Relaxed point defects in W3O8Zn3 (P63mc)

Each is one defect in a periodic cell, named by the atoms that it adds and removes. Nearby atoms may have rearranged, and its site needn't be the most stable one. Unless it was free, the lattice is the bulk crystal's, which may come from another functional.

O in place of one Zn atom (O97W36Zn35, charge -2), loosely relaxed in r2SCAN:
168
Lattice="8.6333 4.9844 0 0 9.9688 0 0 0 25.4891" pbc="T T T"
Zn 0.026 3.302 0.328
Zn 2.898 8.29 0.327
Zn 5.782 13.273 0.337
O 1.478 2.461 1.332
O 4.357 7.453 1.328
O 7.237 12.434 1.339
O 0.028 4.982 1.368
O 2.902 4.966 1.442
O 5.782 4.986 1.371
O 1.451 7.449 1.375
O 7.207 7.452 1.375
O 0.023 9.951 1.449
O 2.9 9.966 1.37
O 5.78 9.95 1.443
O 4.326 12.431 1.372
W 2.891 3.103 2.562
W 1.283 5.9 2.57
W 4.511 5.91 2.56
W 7.037 5.905 2.574
W 0.02 8.089 2.569
W 5.77 8.089 2.564
W 1.631 10.887 2.566
W 4.156 10.882 2.568
W 7.393 10.885 2.562
O 0.022 1.553 3.676
O 1.541 4.186 3.67
O 4.241 4.196 3.661
O 2.897 6.533 3.679
O 1.374 9.173 3.676
O 4.419 9.17 3.672
O 7.124 9.173 3.675
O 5.777 11.508 3.667
O 7.301 14.158 3.664
O 0.016 6.627 3.998
O 5.765 6.636 3.998
O 2.893 11.618 3.996
Zn 0.012 3.317 4.612
Zn 2.894 8.298 4.62
Zn 5.765 13.281 4.552
Zn 2.885 5.009 5.381
Zn 0.034 9.982 5.409
Zn 5.775 9.961 5.383
O 2.906 3.296 6.344
O 7.169 5.891 6.32
O 0.052 8.246 6.326
O 1.427 5.83 6.413
O 4.346 5.891 6.366
O 5.759 8.287 6.407
O 1.515 10.837 6.378
O 4.305 10.832 6.36
O 7.272 10.789 6.361
O 0.027 3.345 6.527
O 2.913 8.326 6.538
O 5.758 13.29 6.451
W 1.645 2.434 7.606
W 4.193 2.424 7.591
W 5.76 5.193 7.55
W 1.288 7.386 7.628
W 7.041 7.396 7.624
W 2.927 10.175 7.629
W 7.374 12.355 7.557
W 0.012 5.177 7.662
W 4.492 7.399 7.669
O 7.166 4.138 8.448
O 0.039 1.744 8.615
O 4.387 4.145 8.616
O 1.525 9.131 8.624
O 5.781 11.693 8.619
O 1.442 4.136 8.668
O 2.892 6.703 8.682
O 4.306 9.149 8.677
O 7.252 9.122 8.672
O 2.92 1.716 9.089
O 5.819 6.578 9.1
O 8.604 11.713 9.102
Zn 0.029 0.02 9.486
Zn 2.918 5.016 9.74
Zn 5.793 9.993 9.758
Zn 2.97 2.242 10.91
O 7.747 4.495 11.038
Zn 6.278 5.735 10.978
Zn 8.084 12.582 11.001
Zn 3.061 4.89 12.214
Zn 5.836 10.075 12.219
Zn 5.713 6.615 13.02
Zn 8.597 11.599 13.03
Zn 2.847 11.6 13.115
O 4.297 7.469 14.133
O 8.618 9.936 14.125
O 1.41 2.455 14.176
O 2.88 4.957 14.225
O 5.755 4.981 14.231
O 1.406 7.449 14.181
O 7.158 7.449 14.181
O 2.847 9.952 14.158
O 5.746 9.969 14.245
O 7.201 12.446 14.236
O 4.331 12.453 14.16
O 8.613 14.935 14.43
W 1.234 4.033 15.339
W 2.871 6.842 15.334
W 4.119 9.014 15.338
W 7.363 9.023 15.343
W 4.486 4.025 15.376
W 8.605 6.821 15.364
W 1.588 9.019 15.36
W 5.739 11.83 15.379
W 7.016 14.011 15.395
O 2.849 3.422 16.495
O 1.529 5.739 16.485
O 4.195 5.745 16.507
O 5.737 8.41 16.485
O 1.339 10.733 16.516
O 4.395 10.715 16.503
O 7.081 10.719 16.517
O 7.282 5.754 16.557
O 0.004 8.405 16.551
O 2.878 8.281 16.782
O 8.616 8.306 16.787
O 5.73 13.271 16.826
Zn 5.729 6.646 17.351
Zn 2.867 11.622 17.352
Zn 8.629 11.604 17.351
Zn 2.872 4.982 18.069
Zn 5.752 9.963 18.073
Zn 8.632 14.95 18.085
O 0.008 1.689 19.19
O 1.418 4.132 19.19
O 4.342 4.135 19.177
O 2.884 6.669 19.192
O 1.47 9.119 19.178
O 4.297 9.113 19.191
O 7.22 9.118 19.178
O 5.761 11.654 19.19
O 7.172 14.098 19.195
O 2.875 1.661 19.313
O 5.748 6.646 19.314
O 8.629 11.626 19.314
W 1.278 2.583 20.422
W 0.001 4.792 20.396
W 5.755 4.794 20.395
W 1.603 7.566 20.395
W 4.156 7.565 20.424
W 7.358 7.566 20.395
W 2.88 9.777 20.396
W 7.032 12.549 20.422
W 4.48 12.551 20.394
O 2.885 3.26 21.459
O 1.387 5.841 21.458
O 4.371 5.837 21.46
O 7.142 5.842 21.458
O 0.007 8.244 21.459
O 5.762 8.245 21.459
O 1.494 10.821 21.457
O 4.266 10.826 21.458
O 7.251 10.819 21.459
O 5.728 3.334 21.887
O 2.85 8.321 21.888
O 8.606 8.319 21.888
Zn 2.864 4.989 22.445
Zn 8.618 4.991 22.444
Zn 5.742 9.975 22.445
Zn 2.267 8.641 23.648
Zn 8.028 8.642 23.649
Zn 5.162 3.655 23.652
Zn 3.059 4.878 24.94
Zn 0.174 9.869 24.944
Zn 5.937 9.864 24.941

O in place of one Zn atom (O97W36Zn35, charge -1, atomic moments summing to 0.8 μB), loosely relaxed in r2SCAN:
168
Lattice="8.6333 4.9844 0 0 9.9688 0 0 0 25.4891" pbc="T T T"
Zn 0.019 3.309 0.335
Zn 2.893 8.297 0.336
Zn 5.774 13.281 0.341
O 1.469 2.47 1.349
O 4.348 7.46 1.349
O 0.024 4.985 1.383
O 5.778 4.989 1.385
O 1.449 7.456 1.388
O 7.203 7.459 1.387
O 2.895 9.97 1.385
O 4.324 12.439 1.386
O 7.228 12.442 1.353
O 2.898 4.971 1.454
O 0.02 9.955 1.46
O 5.777 9.956 1.454
W 2.887 3.106 2.573
W 1.277 5.906 2.581
W 4.508 5.914 2.571
W 7.033 5.912 2.582
W 0.016 8.091 2.578
W 5.767 8.095 2.575
W 1.629 10.894 2.577
W 4.151 10.889 2.579
W 7.39 10.892 2.572
O 0.017 1.554 3.695
O 1.541 4.194 3.691
O 4.233 4.203 3.683
O 2.892 6.533 3.699
O 1.365 9.181 3.695
O 4.419 9.177 3.692
O 7.116 9.181 3.694
O 5.773 11.507 3.687
O 7.303 14.166 3.684
O 0.012 6.633 4.011
O 5.763 6.641 4.009
O 2.889 11.623 4.01
Zn 0.008 3.321 4.615
Zn 2.888 8.303 4.617
Zn 5.762 13.285 4.553
Zn 2.884 5.01 5.366
Zn 0.023 9.979 5.384
Zn 5.777 9.958 5.364
O 7.173 5.89 6.347
O 0.042 8.25 6.349
O 2.901 3.299 6.362
O 1.425 5.829 6.428
O 4.346 5.888 6.382
O 5.762 8.289 6.426
O 1.503 10.833 6.391
O 4.307 10.827 6.37
O 7.265 10.785 6.386
O 0.023 3.345 6.542
O 5.757 3.326 6.463
O 2.907 8.321 6.547
W 1.638 2.427 7.61
W 5.757 5.193 7.562
W 1.282 7.385 7.634
W 7.041 7.399 7.639
W 2.922 10.171 7.628
W 4.192 12.385 7.592
W 7.363 12.354 7.571
W 0.016 5.174 7.676
W 4.488 7.404 7.677
O 7.157 4.132 8.47
O 0.037 1.747 8.641
O 4.39 4.139 8.629
O 1.521 9.129 8.639
O 5.776 11.695 8.642
O 1.439 4.136 8.68
O 2.887 6.71 8.687
O 4.3 9.146 8.685
O 7.25 9.121 8.689
O 2.915 1.711 9.087
O 5.802 6.577 9.122
O 8.592 11.722 9.116
Zn 0.024 0.018 9.503
Zn 2.926 5.018 9.719
Zn 5.787 9.989 9.756
Zn 2.953 2.195 10.904
Zn 6.237 5.694 10.933
Zn 8.09 12.574 10.987
O 7.714 4.495 11.064
Zn 3.054 4.883 12.218
Zn 5.814 10.068 12.217
Zn 8.621 11.62 13.043
Zn 5.747 6.596 13.064
Zn 2.844 11.602 13.119
O 4.299 7.47 14.106
O 8.625 9.937 14.112
O 2.855 9.951 14.147
O 4.34 12.453 14.143
O 1.417 2.459 14.168
O 2.887 4.954 14.214
O 5.761 4.969 14.215
O 1.423 7.457 14.165
O 7.179 7.454 14.156
O 5.752 9.968 14.226
O 7.213 12.439 14.23
O 8.615 14.936 14.411
W 1.239 4.037 15.33
W 2.881 6.839 15.324
W 4.129 9.013 15.326
W 7.367 9.029 15.332
W 4.481 4.021 15.365
W 8.616 6.821 15.357
W 1.596 9.023 15.352
W 5.74 11.818 15.364
W 7.035 14.012 15.38
O 2.858 3.419 16.478
O 1.532 5.743 16.465
O 4.205 5.744 16.484
O 7.282 5.753 16.528
O 0.008 8.4 16.526
O 5.744 8.402 16.459
O 1.345 10.737 16.499
O 4.399 10.718 16.483
O 7.088 10.717 16.497
O 2.886 8.279 16.766
O 8.615 8.31 16.773
O 5.747 13.276 16.802
Zn -0.001 6.617 17.352
Zn 5.733 6.645 17.352
Zn 2.871 11.622 17.356
Zn 2.874 4.985 18.084
Zn 0 9.966 18.1
Zn 5.755 9.963 18.087
O 0.009 1.692 19.176
O 1.415 4.129 19.176
O 4.346 4.132 19.161
O 2.884 6.673 19.177
O 1.472 9.116 19.163
O 4.294 9.111 19.176
O 7.224 9.116 19.165
O 5.761 11.657 19.175
O 7.169 14.095 19.178
O 5.75 6.644 19.301
O 2.876 11.628 19.302
O 8.631 11.625 19.302
W 1.282 2.581 20.412
W 0.002 4.793 20.387
W 5.755 4.792 20.385
W 1.603 7.566 20.386
W 4.159 7.564 20.413
W 7.357 7.565 20.386
W 2.88 9.776 20.387
W 7.036 12.547 20.411
W 4.48 12.551 20.385
O 2.886 3.261 21.446
O 1.39 5.839 21.446
O 4.37 5.834 21.446
O 7.144 5.839 21.444
O 0.007 8.245 21.445
O 5.763 8.245 21.447
O 1.493 10.818 21.444
O 4.268 10.824 21.444
O 7.249 10.817 21.446
O 5.731 3.332 21.875
O 2.853 8.318 21.877
O 8.609 8.316 21.876
Zn 2.865 4.989 22.443
Zn 8.62 4.989 22.442
Zn 5.742 9.974 22.443
Zn 5.187 3.649 23.649
Zn 2.301 8.635 23.646
Zn 8.056 8.634 23.646
Zn 3.059 4.879 24.942
Zn 0.174 9.868 24.946
Zn 5.936 9.864 24.943

O in place of one W atom (O97W35Zn36, charge +2), loosely relaxed in r2SCAN:
168
Lattice="8.6333 4.9844 0 0 9.9688 0 0 0 25.4891" pbc="T T T"
Zn 5.735 3.325 0.329
Zn 2.864 8.324 0.328
Zn 8.61 8.322 0.326
O 1.429 2.496 1.357
O 5.748 5.034 1.365
O 1.394 7.46 1.367
O 4.308 7.53 1.396
O 7.174 7.518 1.433
O 2.88 9.983 1.413
O 8.588 9.967 1.433
O 7.146 12.444 1.396
O 4.304 12.452 1.413
O 2.855 5.001 1.451
O 8.609 4.993 1.452
O 5.738 9.981 1.519
W 1.592 0.951 2.564
W 2.849 3.13 2.564
W 1.228 5.929 2.576
W 4.477 5.946 2.552
W 6.992 5.94 2.574
W 5.734 8.129 2.62
W 4.112 10.919 2.616
W 7.341 10.911 2.621
W 8.601 13.086 2.556
O 4.219 4.238 3.632
O 1.319 9.182 3.638
O 1.52 4.221 3.721
O 7.264 4.222 3.713
O 2.855 6.549 3.715
O 8.615 6.542 3.721
O 4.401 9.221 3.799
O 7.062 9.216 3.805
O 5.727 11.522 3.795
O 2.828 1.691 4.02
O 5.726 6.635 4.023
O 8.627 11.66 4.027
Zn 0.007 3.319 4.61
Zn 5.679 3.361 4.572
Zn 2.812 8.351 4.57
Zn 2.891 5.072 5.213
Zn 8.56 14.907 5.209
Zn 5.749 9.975 5.413
O 3.483 3.459 6.128
O 1.605 10.229 6.146
O 1.447 5.732 6.436
O 4.413 5.833 6.396
O 0.028 8.224 6.379
O 5.913 3.431 6.524
O 7.276 5.86 6.451
O 2.872 8.138 6.524
O 5.7 8.273 6.589
O 8.502 8.38 6.563
O 4.259 10.828 6.633
O 7.199 10.858 6.575
O 2.161 2.09 7.518
W 4.009 2.602 7.585
W 5.829 5.236 7.604
W 1.257 7.299 7.593
W 4.413 7.388 7.598
W 2.626 10.19 7.59
W 7.328 12.425 7.583
W 0.187 4.966 7.769
W 7.321 7.334 7.786
O 4.351 4.185 8.618
O 2.876 6.677 8.645
O 1.429 9.097 8.623
O 4.108 9.06 8.571
O 5.725 11.85 8.561
O 7.161 4.146 8.656
O 7.221 9.13 8.677
O 1.38 4.337 8.899
O 8.452 6.606 8.911
O 8.443 11.557 9.05
O 5.732 6.884 9.06
O 3.421 11.32 9.161
Zn 5.575 10.077 9.464
Zn 2.951 5.06 9.897
Zn 8.589 14.837 9.907
Zn 5.769 7.477 10.925
Zn 8.069 11.272 10.918
Zn 3.59 11.219 10.99
Zn 5.698 9.947 12.167
Zn 2.945 5.012 12.292
Zn 0.015 9.881 12.3
Zn 0.007 6.602 13.132
Zn 5.793 6.656 13.111
Zn 2.919 11.602 13.139
O 1.454 2.478 14.105
O 0.045 4.933 14.13
O 5.779 4.962 14.102
O 1.468 7.462 14.11
O 4.31 7.451 14.123
O 7.256 7.454 14.129
O 2.879 9.923 14.14
O 4.352 12.475 14.138
O 7.205 12.473 14.122
O 2.905 4.967 14.223
O 0.027 9.947 14.228
O 5.778 9.95 14.166
W 0.039 1.845 15.338
W 1.296 4.021 15.338
W 4.523 4.05 15.34
W 2.89 6.828 15.337
W 1.63 9.005 15.346
W 4.16 9.01 15.318
W 7.4 9.013 15.322
W 5.782 11.823 15.317
W 7.037 14.015 15.334
O 2.912 3.406 16.444
O 4.247 5.755 16.448
O 0.012 8.39 16.446
O 5.78 8.393 16.42
O 1.38 10.723 16.447
O 4.441 10.724 16.435
O 7.129 10.729 16.417
O 1.546 5.738 16.452
O 7.311 5.753 16.451
O 0.027 3.302 16.764
O 2.906 8.282 16.765
O 5.785 13.276 16.761
Zn 2.912 11.608 17.349
Zn 0.007 6.626 17.351
Zn 5.772 6.643 17.351
Zn 2.877 4.983 18.126
Zn 8.632 4.987 18.124
Zn 5.752 9.969 18.106
O 1.405 4.128 19.146
O 4.351 4.13 19.143
O 2.886 6.689 19.143
O 1.477 9.119 19.131
O 7.225 9.119 19.131
O 5.757 11.666 19.147
O 7.159 14.095 19.143
O 0.002 1.701 19.153
O 4.287 9.117 19.152
O 2.874 1.666 19.277
O 5.752 6.646 19.278
O 8.627 11.631 19.278
W 1.281 2.585 20.392
W 5.761 4.799 20.368
W 1.602 7.57 20.363
W 4.161 7.566 20.392
W 7.348 7.576 20.368
W 2.874 9.787 20.367
W 8.629 9.782 20.367
W 4.475 12.544 20.37
W 7.036 12.55 20.39
O 2.884 3.267 21.416
O 1.389 5.845 21.413
O 4.364 5.836 21.41
O 7.141 5.839 21.418
O 0.003 8.254 21.407
O 5.762 8.252 21.428
O 1.49 10.822 21.421
O 4.269 10.829 21.425
O 7.245 10.82 21.424
O 2.854 8.323 21.85
O 5.721 3.339 21.851
O 8.607 8.319 21.852
Zn 2.86 4.995 22.421
Zn 8.618 4.991 22.423
Zn 5.74 9.978 22.439
Zn 5.194 3.641 23.631
Zn 2.325 8.628 23.627
Zn 8.08 8.625 23.627
Zn 3.01 4.909 24.911
Zn 0.131 9.891 24.912
Zn 5.881 9.897 24.957

O in place of one W atom (O97W35Zn36, charge -2), loosely relaxed in r2SCAN:
168
Lattice="8.6333 4.9844 0 0 9.9688 0 0 0 25.4891" pbc="T T T"
Zn 5.704 3.317 0.43
Zn 2.851 8.346 0.423
Zn 8.528 8.37 0.499
O 3.807 3.073 0.843
O 2.124 10.115 0.843
O 5.647 5.045 1.385
O 1.33 7.541 1.389
O 7.103 7.456 1.413
O 5.912 9.878 1.447
O 8.606 10.061 1.413
O 4.252 7.58 1.452
O 7.075 12.465 1.456
O 8.486 5.046 1.553
O 2.751 5.08 1.555
O 1.271 2.59 1.654
O 3.462 11.294 2.357
W 2.947 3.194 2.532
W 1.585 10.805 2.528
W 6.899 5.931 2.59
W 1.193 6.012 2.593
W 4.412 6 2.605
W 8.522 13.119 2.607
W 5.694 8.181 2.668
W 7.273 10.914 2.67
O 4.226 4.116 3.621
O 1.428 9.238 3.621
O 1.583 4.361 3.703
O 8.526 6.417 3.7
O 7.211 9.129 3.681
O 7.231 4.22 3.789
O 2.841 6.582 3.789
O 4.497 9.098 3.864
O 5.879 11.495 3.864
O 2.156 2.078 3.98
O 5.675 6.642 4.06
O 8.596 11.703 4.062
Zn 0.156 3.232 4.507
Zn 2.944 8.347 4.624
Zn 5.755 13.215 4.624
Zn 5.584 10.068 5.244
Zn 2.723 5.091 5.34
Zn 8.465 5.067 5.339
O 1.326 0.916 6.43
O 2.749 3.381 6.431
O 1.278 5.913 6.426
O 4.207 5.911 6.438
O 7.031 5.906 6.426
O 4.143 10.901 6.413
O 8.496 13.34 6.437
O 5.622 8.371 6.452
O 8.528 8.369 6.525
O 7.073 10.884 6.451
O 5.628 3.4 6.568
O 2.748 8.38 6.568
W 4.02 2.473 7.638
W 5.624 5.252 7.644
W 1.141 7.458 7.643
W 6.902 7.463 7.627
W 2.747 10.236 7.639
W 8.5 10.229 7.626
W 1.464 2.478 7.659
W 4.351 7.466 7.672
W 7.221 12.438 7.671
O 1.26 4.202 8.7
O 4.245 4.198 8.702
O 7.008 4.209 8.712
O 2.737 6.78 8.712
O 8.503 6.777 8.7
O 1.365 9.179 8.702
O 4.132 9.197 8.715
O 7.139 9.171 8.706
O 5.613 11.761 8.715
O 2.77 1.724 9.13
O 5.661 6.715 9.131
O 8.525 11.678 9.13
Zn 2.775 5.041 9.682
Zn 8.533 5.045 9.683
Zn 5.668 10.02 9.682
Zn 0.491 6.357 10.873
Zn 6.253 6.365 10.873
Zn 3.372 11.349 10.87
Zn 2.709 5.076 12.187
Zn 8.466 5.082 12.192
Zn 5.592 10.063 12.188
Zn 0.043 6.623 13.087
Zn 5.798 6.622 13.088
Zn 2.924 11.606 13.087
O 1.48 2.47 14.116
O 0.05 4.941 14.125
O 5.807 4.941 14.125
O 1.504 7.457 14.125
O 4.356 7.456 14.113
O 7.259 7.457 14.125
O 2.928 9.926 14.127
O 4.381 12.442 14.127
O 7.234 12.44 14.113
O 2.919 4.961 14.202
O 0.042 9.947 14.205
O 5.797 9.946 14.203
W 0.051 1.837 15.326
W 1.313 4.024 15.325
W 4.547 4.023 15.322
W 2.929 6.821 15.325
W 1.668 9.006 15.323
W 4.192 9.008 15.325
W 7.424 9.007 15.322
W 5.807 11.806 15.326
W 7.07 13.992 15.325
O 2.932 3.399 16.44
O 1.579 5.736 16.427
O 4.283 5.735 16.438
O 7.334 5.736 16.429
O 0.054 8.378 16.438
O 5.81 8.38 16.439
O 1.401 10.717 16.441
O 4.458 10.72 16.427
O 7.159 10.717 16.439
O 0.05 3.296 16.758
O 2.929 8.278 16.757
O 5.807 13.264 16.757
Zn 2.938 11.597 17.343
Zn 0.06 6.612 17.352
Zn 5.815 6.612 17.353
Zn 2.997 4.913 18.136
Zn 0.122 9.904 18.137
Zn 5.884 9.896 18.138
O 0.127 1.64 19.126
O 1.523 4.058 19.126
O 4.491 4.061 19.117
O 3.015 6.615 19.125
O 1.608 9.038 19.118
O 4.414 9.028 19.119
O 7.362 9.044 19.142
O 5.902 11.604 19.117
O 7.292 14.023 19.125
O 0.13 6.569 19.271
O 5.888 6.576 19.272
O 3.007 11.558 19.256
W 1.415 2.509 20.371
W 0.133 4.727 20.381
W 5.891 4.725 20.365
W 1.734 7.493 20.363
W 4.295 7.488 20.381
W 7.486 7.495 20.38
W 3.015 9.708 20.355
W 4.614 12.476 20.352
W 7.176 12.477 20.379
O 3.017 3.198 21.376
O 1.543 5.761 21.407
O 4.484 5.753 21.403
O 7.296 5.756 21.406
O 0.14 8.198 21.401
O 5.888 8.188 21.41
O 1.619 10.747 21.377
O 4.423 10.742 21.375
O 7.366 10.748 21.41
O 0.141 3.244 21.85
O 3.007 8.238 21.826
O 5.883 13.216 21.824
Zn 3.009 4.874 22.541
Zn 0.161 9.915 22.538
Zn 5.88 9.898 22.545
Zn 0.012 3.315 23.719
Zn 5.641 3.463 23.662
Zn 2.643 8.307 23.657
Zn 3.152 4.444 24.989
Zn 5.927 9.872 25.032
Zn 0.604 9.999 24.989

O in place of one W atom (O97W35Zn36, charge -4), loosely relaxed in r2SCAN:
168
Lattice="8.6333 4.9844 0 0 9.9688 0 0 0 25.4891" pbc="T T T"
Zn 5.486 3.218 0.393
Zn 8.35 8.387 0.408
Zn 2.756 8.457 0.385
O 3.601 2.976 0.777
O 2.05 10.218 0.815
O 5.495 4.993 1.28
O 6.936 7.415 1.289
O 1.222 7.563 1.274
O 8.481 10.089 1.292
O 4.1 7.555 1.436
O 5.794 9.861 1.402
O 6.933 12.47 1.443
O 8.361 5.018 1.469
O 2.642 5.083 1.472
O 1.057 2.625 1.638
W 1.447 0.906 2.51
W 2.746 3.139 2.481
W 4.282 5.946 2.541
W 6.766 5.888 2.498
W 1.089 6.016 2.498
O 3.399 11.269 2.545
W 8.427 13.124 2.536
W 5.578 8.134 2.611
W 7.177 10.901 2.614
O 4.072 4.118 3.599
O 1.443 4.396 3.642
O 7.122 9.086 3.58
O 1.27 9.222 3.602
O 7.086 4.176 3.709
O 8.337 6.376 3.652
O 2.724 6.581 3.712
O 4.411 9.026 3.858
O 5.825 11.448 3.871
O 1.921 2.115 4.042
O 5.567 6.585 3.988
O 8.516 11.692 3.985
Zn 0.052 3.199 4.455
Zn 5.578 3.226 4.541
Zn 2.788 8.355 4.553
Zn 5.468 10.015 5.21
Zn 2.625 5.03 5.255
Zn 8.352 5.002 5.257
O 1.201 0.84 6.42
O 2.628 3.32 6.412
O 1.169 5.835 6.397
O 4.09 5.837 6.41
O 6.919 5.826 6.399
O 5.511 8.3 6.419
O 4.021 10.828 6.391
O 6.961 10.803 6.431
O 8.377 13.272 6.398
O 5.509 3.329 6.532
O 2.633 8.316 6.533
O 8.411 8.302 6.502
W 1.349 2.409 7.635
W 3.9 2.405 7.608
W 5.509 5.177 7.623
W 1.024 7.388 7.603
W 4.236 7.396 7.637
W 6.786 7.387 7.593
W 2.629 10.164 7.624
W 8.392 10.156 7.61
W 7.109 12.37 7.635
O 1.15 4.132 8.685
O 4.13 4.124 8.683
O 6.9 4.135 8.684
O 2.618 6.71 8.691
O 8.381 6.708 8.691
O 1.247 9.101 8.681
O 4.025 9.123 8.689
O 7.02 9.095 8.682
O 5.497 11.691 8.695
O 2.648 1.659 9.111
O 5.535 6.649 9.104
O 8.407 11.62 9.102
Zn 2.66 4.974 9.687
Zn 8.413 4.973 9.688
Zn 5.552 9.951 9.682
Zn 0.464 6.659 10.849
Zn 6.222 6.723 10.85
Zn 3.35 11.635 10.852
Zn 2.761 4.987 12.206
Zn 8.521 4.987 12.205
Zn 5.644 9.966 12.202
Zn 0.175 6.685 13.103
Zn 5.934 6.685 13.104
Zn 3.054 11.671 13.106
O 1.602 2.52 14.139
O 0.176 4.993 14.129
O 5.934 4.994 14.128
O 1.633 7.507 14.141
O 4.481 7.5 14.138
O 7.391 7.509 14.142
O 3.054 9.977 14.129
O 4.515 12.495 14.141
O 7.359 12.489 14.137
O 3.038 5.011 14.237
O 0.164 9.991 14.237
O 5.914 9.99 14.235
W 4.675 4.076 15.349
W 7.552 9.059 15.349
W 0.173 1.893 15.356
W 1.433 4.077 15.357
W 3.051 6.882 15.358
W 1.801 9.054 15.351
W 4.307 9.055 15.357
W 5.932 11.861 15.355
W 7.191 14.045 15.357
O 3.059 3.454 16.478
O 1.704 5.792 16.471
O 4.4 5.785 16.489
O 7.459 5.79 16.47
O 0.182 8.432 16.485
O 5.936 8.432 16.481
O 1.522 10.764 16.481
O 4.586 10.77 16.467
O 7.282 10.768 16.488
O 0.171 3.349 16.791
O 3.05 8.333 16.798
O 5.929 13.317 16.791
Zn 0.184 6.664 17.395
Zn 5.937 6.663 17.387
Zn 3.058 11.651 17.355
Zn 3.107 4.969 18.146
Zn 0.222 9.923 18.146
Zn 5.988 9.933 18.141
O 0.223 1.666 19.151
O 1.627 4.104 19.161
O 4.589 4.105 19.174
O 3.099 6.65 19.19
O 1.698 9.066 19.182
O 4.518 9.063 19.168
O 7.454 9.084 19.195
O 6.002 11.636 19.164
O 7.387 14.068 19.191
O 0.238 6.611 19.329
O 5.981 6.598 19.32
O 3.109 11.591 19.281
W 1.514 2.541 20.39
W 0.242 4.756 20.428
W 5.977 4.761 20.442
W 1.828 7.532 20.449
W 4.384 7.52 20.426
W 7.595 7.519 20.412
W 3.114 9.739 20.396
W 4.711 12.514 20.39
W 7.267 12.519 20.425
O 3.109 3.224 21.408
O 7.392 5.799 21.444
O 5.989 8.213 21.45
O 1.717 10.787 21.412
O 4.509 10.784 21.427
O 1.634 5.791 21.451
O 4.565 5.786 21.462
O 0.228 8.238 21.463
O 7.461 10.78 21.457
O 0.255 3.253 21.886
O 3.137 8.292 21.902
O 5.977 13.217 21.897
Zn 5.999 9.898 22.531
Zn 3.069 4.887 22.608
Zn 0.247 9.956 22.582
Zn 3.66 8.672 23.728
Zn 5.807 12.486 23.684
Zn 0.405 2.869 23.754
Zn 2.938 4.413 25.011
Zn 5.682 9.954 25.019
Zn 0.52 10.215 25.017
